Relaxed point defects in LiMgBO3 (C2/c)

Each is one defect in a periodic cell, named by the atoms that it adds and removes. Nearby atoms may have rearranged, and its site needn't be the most stable one. Unless it was free, the lattice is the bulk crystal's, which may come from another functional.

B in place of one O atom (B17Li16Mg16O47, charge -2, atomic moments summing to 0.5 μB), loosely relaxed in r2SCAN:
96
Lattice="10.2183 0 0.9039 5.1091 -8.9475 0.452 -4.0349 0 -10.2786" pbc="T T T"
O 0.477 -2.964 -9.05
O 2.832 -7.835 -8.872
Mg -0.903 -1.581 -8.794
O 5.619 -2.906 -8.556
B 4.796 -6.164 -8.45
Mg 1.982 -6.027 -8.513
Li -0.698 -4.431 -8.484
B 1.733 -2.928 -8.463
B 4.17 -7.644 -8.429
O 8.197 -7.373 -8.374
Mg 4.278 -1.462 -8.323
Mg 6.946 -5.801 -8.248
O 2.387 -4.093 -8.203
O 4.904 -8.78 -8.074
O 2.305 -1.708 -8.101
Li 4.299 -4.197 -7.972
B 6.883 -2.897 -7.992
O 7.668 -4.012 -7.869
Li 6.801 -8.765 -7.845
B 9.451 -7.413 -7.788
O 10.025 -8.629 -7.524
O 7.381 -1.697 -7.526
O 10.1 -6.246 -7.409
Li 11.829 -8.912 -7.203
O -0.765 -1.792 -6.586
O 1.872 -6.247 -6.387
Li 2.376 -4.408 -6.188
B -0.168 -2.986 -6.226
O 4.365 -1.758 -6.167
Li 4.941 -8.882 -6.11
B 2.405 -7.458 -5.973
Mg 4.953 -5.985 -5.99
Mg 2.389 -1.471 -5.975
O 6.978 -6.201 -5.932
O 6.819 -8.588 -5.761
Li 7.522 -4.397 -5.755
O 4.212 -4.114 -5.838
O 1.115 -2.968 -5.69
B 4.922 -2.957 -5.727
Li 10.004 -8.881 -5.455
O 3.695 -7.505 -5.474
B 7.511 -7.412 -5.546
O 9.419 -4.178 -5.549
Mg 7.5 -1.469 -5.459
Mg 10.106 -6 -5.289
O 11.875 -8.607 -5.188
O 6.219 -2.97 -5.219
O 8.786 -7.457 -4.987
O 2.521 -1.507 -3.91
O 5.081 -5.955 -3.708
Mg 1.214 -2.993 -3.64
O -0.638 -0.339 -3.634
O 1.963 -4.8 -3.454
Mg 3.824 -7.441 -3.433
B 3.801 -1.5 -3.361
O 7.605 -1.485 -3.411
Li 1.251 -0.064 -3.413
Li 3.835 -4.526 -3.328
B 6.352 -5.981 -3.164
O 10.213 -5.957 -3.241
Mg 6.35 -2.996 -3.152
O 4.478 -0.327 -3.193
O 7.04 -4.809 -2.95
O 4.373 -2.706 -2.959
B 8.901 -1.516 -2.901
Li 6.34 -0.049 -2.906
Mg 8.915 -7.408 -2.845
O 6.908 -7.192 -2.766
B 11.478 -5.976 -2.676
Li 8.917 -4.621 -2.521
O 9.46 -2.727 -2.531
O 12.066 -7.184 -2.308
O 1.282 -2.757 -1.546
O 1.198 -0.375 -1.446
O 3.903 -7.201 -1.282
B 1.85 -1.541 -1.185
O 3.787 -4.82 -1.085
O 6.397 -2.703 -1.036
Li 4.406 -0.036 -1.002
B 4.47 -5.991 -0.878
O 8.946 -7.217 -0.822
Li 7.01 -4.562 -0.838
Mg 4.425 -2.992 -0.836
O 6.319 -0.31 -0.844
B 6.977 -1.496 -0.656
Li 9.551 -0.096 -0.709
Mg 6.998 -7.508 -0.601
O 8.825 -4.791 -0.614
O 3.104 -1.538 -0.588
Li 12.127 -4.577 -0.526
O 5.745 -5.963 -0.324
Mg 9.539 -3.043 -0.336
Mg 12.102 -7.402 -0.177
O 8.259 -1.497 -0.11
B 9.384 -6.002 0.034
O 10.905 -5.893 0.012

B in place of one Li atom (B17Li15Mg16O48, charge +2), loosely relaxed in r2SCAN:
96
Lattice="10.2183 0 0.9039 5.1091 -8.9475 0.452 -4.0349 0 -10.2786" pbc="T T T"
O 0.746 -3.166 -8.952
O 3.014 -7.346 -8.816
Mg -0.68 -1.409 -8.759
Mg 1.721 -5.868 -8.566
Li -0.808 -4.407 -8.502
B 2.021 -2.997 -8.464
O 8.17 -7.473 -8.353
O 2.903 -4.163 -8.365
O 5.29 -3.364 -8.359
Li 1.758 -8.836 -8.291
B 4.256 -7.221 -8.291
Mg 4.419 -1.449 -8.306
O 5.079 -8.283 -8.064
Mg 6.811 -6.072 -8.092
O 2.471 -1.781 -8.059
O 7.526 -4.227 -7.987
B 6.731 -3.139 -8.004
O 4.724 -5.844 -7.917
Li 6.943 -8.86 -7.783
B 9.441 -7.421 -7.805
B 4.269 -4.374 -7.81
O 7.125 -1.861 -7.727
O 10.136 -8.579 -7.583
O 9.989 -6.2 -7.426
O -0.752 -1.744 -6.791
O 1.816 -6.208 -6.448
O 4.264 -4.144 -6.304
B -0.173 -2.951 -6.323
B 2.406 -7.415 -6.059
O 4.409 -1.743 -6.142
O 6.861 -6.278 -6.014
Li 4.923 -8.845 -5.913
B 4.967 -2.941 -5.861
Mg 2.417 -1.488 -5.919
O 6.813 -8.651 -5.753
Li 7.512 -4.503 -5.655
O 1.084 -2.945 -5.747
Li 10.084 -8.823 -5.552
B 7.471 -7.466 -5.58
Mg 4.967 -5.933 -5.627
Li 2.274 -4.53 -5.647
O 9.351 -4.121 -5.574
Mg 7.466 -1.528 -5.552
O 3.675 -7.386 -5.486
O 11.997 -8.615 -5.372
Mg 10.046 -5.96 -5.312
O 6.183 -3.109 -5.274
O 8.744 -7.435 -5.036
O 2.521 -1.551 -3.873
O 1.999 -4.821 -3.699
O -0.65 -0.337 -3.651
O 5.035 -5.902 -3.64
Mg 1.213 -3.006 -3.597
O 7.619 -1.517 -3.515
Mg 3.78 -7.443 -3.38
Li 1.24 -0.104 -3.351
O 10.184 -5.991 -3.251
B 3.8 -1.542 -3.319
Mg 6.339 -2.999 -3.156
O 4.466 -0.356 -3.156
B 6.335 -5.972 -3.126
Mg 8.868 -7.47 -2.958
O 7.06 -4.818 -2.999
Li 3.71 -4.565 -2.947
O 4.372 -2.743 -2.9
B 8.894 -1.513 -2.949
Li 6.353 -0.075 -2.905
B 11.482 -5.994 -2.751
O 6.866 -7.195 -2.74
Li 8.92 -4.577 -2.743
O 9.459 -2.72 -2.541
O 12.031 -7.17 -2.263
O 1.229 -2.746 -1.408
O 3.882 -7.195 -1.259
O 1.247 -0.353 -1.254
Li 4.444 -0.095 -1.137
O 3.655 -4.816 -0.981
O 6.495 -2.741 -1.029
B 1.855 -1.556 -1.022
B 4.395 -5.972 -0.851
Li 7.031 -4.584 -0.936
O 8.938 -7.229 -0.847
Mg 4.509 -3.042 -0.778
O 6.34 -0.359 -0.826
O 8.883 -4.848 -0.731
Li 9.571 -0.084 -0.659
Mg 6.954 -7.434 -0.629
B 7.033 -1.52 -0.628
B 9.528 -6.027 -0.477
Mg 9.465 -3.031 -0.506
O 3.142 -1.597 -0.438
O 5.692 -5.893 -0.345
Mg 12.109 -7.454 -0.152
O 8.318 -1.501 -0.058
O 10.765 -6.021 0.151
Li 12.007 -4.474 0.154

B in place of one Mg atom (B17Li16Mg15O48, charge +1), loosely relaxed in r2SCAN:
96
Lattice="10.2183 0 0.9039 5.1091 -8.9475 0.452 -4.0349 0 -10.2786" pbc="T T T"
O 0.472 -3.059 -9.082
B 1.734 -5.903 -8.989
O 2.733 -7.038 -8.793
Mg -0.855 -1.532 -8.807
B 1.728 -3.26 -8.58
O 5.61 -3.059 -8.601
Li 1.879 -0.045 -8.574
O 0.343 -6.22 -8.513
O 2.235 -4.602 -8.475
Li -0.745 -4.487 -8.531
B 4.072 -7.247 -8.251
O 8.435 -7.14 -8.339
Mg 4.416 -1.527 -8.296
Li 1.836 -8.788 -8.191
O 4.498 -8.531 -8.129
Mg 6.843 -5.932 -8.11
Li 4.209 -4.385 -8.07
O 2.511 -2.226 -8.129
B 6.881 -2.991 -8.045
B 9.71 -7.372 -7.894
O 4.826 -6.171 -7.88
O 7.607 -4.137 -7.856
O 10.187 -8.612 -7.635
O 7.393 -1.757 -7.647
O -0.684 -1.812 -6.718
B -0.131 -3.018 -6.292
Li 4.991 -8.869 -6.166
Li 2.38 -4.482 -6.156
O 4.439 -1.734 -6.199
O 6.981 -8.691 -6.101
O 6.89 -6.287 -6.025
O 1.873 -6.248 -6.019
O 4.234 -4.114 -6.024
Mg 2.447 -1.571 -6.026
B 2.435 -7.469 -5.849
Li 7.527 -4.449 -5.8
B 4.963 -2.967 -5.815
B 7.549 -7.477 -5.739
Mg 4.925 -5.953 -5.744
O 1.129 -3.027 -5.704
Li 10.065 -8.86 -5.588
O 9.423 -4.209 -5.586
Mg 7.548 -1.533 -5.544
O 3.765 -7.556 -5.432
O 6.237 -3.029 -5.26
O 11.925 -8.636 -5.154
Mg 10.174 -5.966 -5.164
O 8.794 -7.423 -5.104
O 2.519 -1.456 -3.936
O 5.043 -5.918 -3.683
Mg 1.219 -2.976 -3.636
O 7.645 -1.484 -3.474
O -0.635 -0.357 -3.538
Mg 3.835 -7.478 -3.389
B 3.797 -1.493 -3.376
O 1.87 -4.813 -3.328
Li 1.222 -0.101 -3.302
Li 3.75 -4.535 -3.167
Mg 6.334 -2.945 -3.189
O 4.499 -0.326 -3.171
B 6.317 -5.951 -3.138
O 10.153 -6.028 -3.13
Li 11.489 -8.905 -3.021
Mg 8.832 -7.478 -2.972
O 4.342 -2.71 -2.979
O 7.001 -4.787 -2.903
B 8.901 -1.521 -2.881
O 6.858 -7.175 -2.734
Li 8.9 -4.575 -2.652
B 11.454 -6.012 -2.623
O 9.449 -2.745 -2.506
O 12.06 -7.217 -2.225
O 1.287 -2.682 -1.514
O 1.202 -0.298 -1.253
O 3.946 -7.183 -1.244
O 3.728 -4.793 -1.088
B 1.864 -1.49 -1.097
Li 4.448 -0.059 -1.102
O 6.385 -2.63 -1.037
B 4.39 -5.943 -0.871
Li 7.015 -4.468 -0.933
Mg 4.411 -2.954 -0.876
O 8.894 -7.201 -0.79
Mg 6.948 -7.422 -0.648
O 8.84 -4.814 -0.611
O 3.146 -1.491 -0.568
Li 9.554 -0.104 -0.63
B 6.938 -1.473 -0.491
B 9.494 -6.005 -0.415
Li 12.045 -4.541 -0.41
Mg 9.539 -2.991 -0.386
O 6.199 -0.314 -0.323
O 5.697 -5.865 -0.241
Mg 12.131 -7.449 -0.128
O 8.27 -1.477 -0.087
O 10.773 -6.019 0.136

Li in place of one Mg atom (B32Li33Mg31O96, charge -1), relaxed in r2SCAN:
192
Lattice="-1.0742 8.9475 9.8267 1.0742 8.9475 -9.8267 -10.2183 8.9475 -0.9039" pbc="T T T"
Li -8.46 18.077 -9.136
Mg -3.325 11.935 -8.997
O -7.891 16.16 -8.999
B -0.777 10.463 -8.696
O -0.127 9.264 -8.508
Li -7.809 13.502 -7.133
O -5.834 16.133 -7.091
O -8.507 18.235 -7.092
O -3.275 11.667 -6.865
O -5.932 13.749 -6.897
Mg -7.812 16.422 -6.866
B -7.814 19.408 -6.865
Li -2.682 13.492 -6.711
B -5.261 14.928 -6.704
O -0.73 7.189 -6.63
Mg -5.248 11.929 -6.638
O -9.094 14.916 -6.602
Li -0.149 9.031 -6.485
B -2.703 10.46 -6.471
Mg -0.102 11.923 -6.228
O -3.981 14.908 -6.155
O -1.431 10.438 -5.916
O -7.706 16.404 -4.795
O -5.152 11.928 -4.573
B -8.981 11.915 -4.47
Mg -8.989 14.905 -4.531
B -8.988 20.861 -4.484
O -2.604 7.457 -4.343
Mg -6.446 10.435 -4.307
O -8.293 13.089 -4.3
O -2.602 16.403 -4.346
Li -8.989 17.825 -4.269
Mg -6.433 19.375 -4.314
O -8.322 22.038 -4.253
B -6.43 16.379 -4.244
O -5.751 8.611 -4.061
O -0.057 11.937 -4.101
Mg -3.885 14.906 -4.088
O -8.412 19.653 -4.084
B -3.876 11.909 -4.022
Li -6.44 13.339 -4.014
O -5.754 17.552 -4.035
Mg -1.324 10.441 -3.866
O -5.859 15.169 -3.86
B -1.324 7.436 -3.795
Li -3.881 8.873 -3.798
O -3.202 13.087 -3.824
Li -3.88 17.82 -3.8
O -0.65 8.612 -3.597
O -3.306 10.703 -3.628
Li -1.322 13.343 -3.592
O -0.754 6.227 -3.412
O -0.754 15.177 -3.407
O -8.928 15.185 -2.412
O -8.931 24.136 -2.4
O -6.37 10.709 -2.188
Li -8.364 13.35 -2.159
O -9.029 17.568 -2.203
O -6.372 19.653 -2.173
Li -8.357 22.3 -2.243
O -3.823 6.235 -1.953
Li -5.807 8.881 -1.998
O -6.472 13.09 -1.975
O -3.815 15.177 -1.953
B -8.358 16.388 -2.014
Li -5.798 17.82 -1.999
Mg -8.35 19.394 -1.959
O -6.485 22.035 -1.969
Mg -8.359 10.459 -1.902
Li -3.254 4.401 -1.779
B -5.801 11.91 -1.785
O -9.622 11.952 -1.802
Li -3.244 13.344 -1.78
O -3.921 17.56 -1.753
B -5.803 20.86 -1.781
O -3.928 8.616 -1.75
O -1.262 10.702 -1.716
Mg -5.79 14.909 -1.724
O -9.636 20.884 -1.681
B -3.249 7.44 -1.559
Li -0.686 8.867 -1.558
B -3.244 16.384 -1.56
O -1.406 4.138 -1.518
O -7.078 7.459 -1.465
Mg -3.235 10.435 -1.495
O -1.374 13.087 -1.522
O -7.079 16.4 -1.465
Mg -3.237 19.387 -1.492
B -0.69 2.968 -1.355
Mg -0.685 5.945 -1.263
B -0.694 11.912 -1.33
Mg -0.682 14.909 -1.275
O -4.522 11.929 -1.235
O -4.523 20.884 -1.239
O -1.97 7.456 -1.016
O -1.966 16.402 -1.013
O -8.233 10.441 0.112
O -8.242 19.394 0.113
O -5.688 5.967 0.342
Li -9.526 11.97 0.266
O -5.69 14.906 0.337
B -9.51 14.931 0.422
Mg -9.527 20.889 0.38
B -9.522 23.894 0.443
Mg -6.989 7.47 0.596
O -3.136 10.442 0.571
O -8.828 13.776 0.588
Mg -6.987 16.39 0.605
O -3.136 19.379 0.559
O -8.841 22.717 0.636
B -6.978 10.454 0.659
Li -9.525 17.975 0.659
B -6.962 19.404 0.659
O -0.58 5.986 0.782
Mg -4.428 11.931 0.836
Li -7.006 13.445 0.83
O -0.582 14.91 0.796
O -8.961 16.158 0.83
O -6.294 18.221 0.848
B -4.406 5.983 0.885
O -6.278 9.276 0.857
B -4.415 14.928 0.889
Li -6.965 22.444 0.884
O -3.72 4.812 1.074
Mg -1.864 7.456 1.059
Li -4.416 9.023 1.113
B -1.857 10.46 1.119
O -6.38 11.652 1.067
O -3.735 13.753 1.084
Mg -1.866 16.406 1.057
Li -4.411 17.974 1.105
O -6.384 20.607 1.052
Li -1.794 4.511 1.302
O -3.84 7.191 1.281
O -1.182 9.283 1.31
Li -1.863 13.497 1.343
O -3.847 16.136 1.281
O -1.298 2.7 1.539
O -1.286 11.665 1.513
O -9.456 20.615 2.511
Li -8.893 13.471 2.564
O -9.44 11.68 2.712
O -6.905 16.134 2.732
O -9.569 18.232 2.713
Li -6.322 9.019 2.884
O -7.017 13.752 2.929
Mg -8.882 16.4 2.948
Li -6.333 17.964 2.898
B -8.888 19.405 2.904
O -4.355 11.663 2.978
Li -3.784 13.492 3.141
B -6.34 14.922 3.121
O -1.794 7.189 3.191
O -4.45 9.277 3.164
Mg -6.354 11.919 3.173
O -10.163 14.911 3.219
O -4.46 18.232 3.16
O -1.904 4.805 3.4
Mg -3.767 7.456 3.412
Li -1.224 9.02 3.364
B -3.781 10.457 3.363
O -1.903 13.754 3.389
Mg -3.776 16.408 3.415
O -7.606 19.382 3.443
O -7.58 10.377 3.465
B -1.224 5.977 3.58
B -1.23 14.932 3.585
Mg -1.214 11.934 3.653
O -5.06 14.911 3.676
O -2.5 10.44 3.907
O -8.785 16.404 5.023
O -6.242 11.939 5.256
Mg -10.069 14.903 5.277
B -7.508 16.386 5.571
Li -10.061 17.826 5.581
O -1.122 11.939 5.715
Mg -4.966 14.907 5.74
O -9.485 19.649 5.716
B -4.96 11.913 5.794
Li -7.523 13.345 5.786
B -2.395 7.438 6.027
Mg -2.405 10.44 5.98
O -4.277 13.086 5.988
O -6.942 15.177 5.966
O -1.719 8.613 6.216
O -4.39 10.705 6.182
Li -2.407 13.344 6.269
O -10.099 17.574 7.609
B -9.432 16.397 7.812
O -2.351 10.702 8.087
Mg -6.871 14.91 8.101
Li -1.758 8.886 8.285
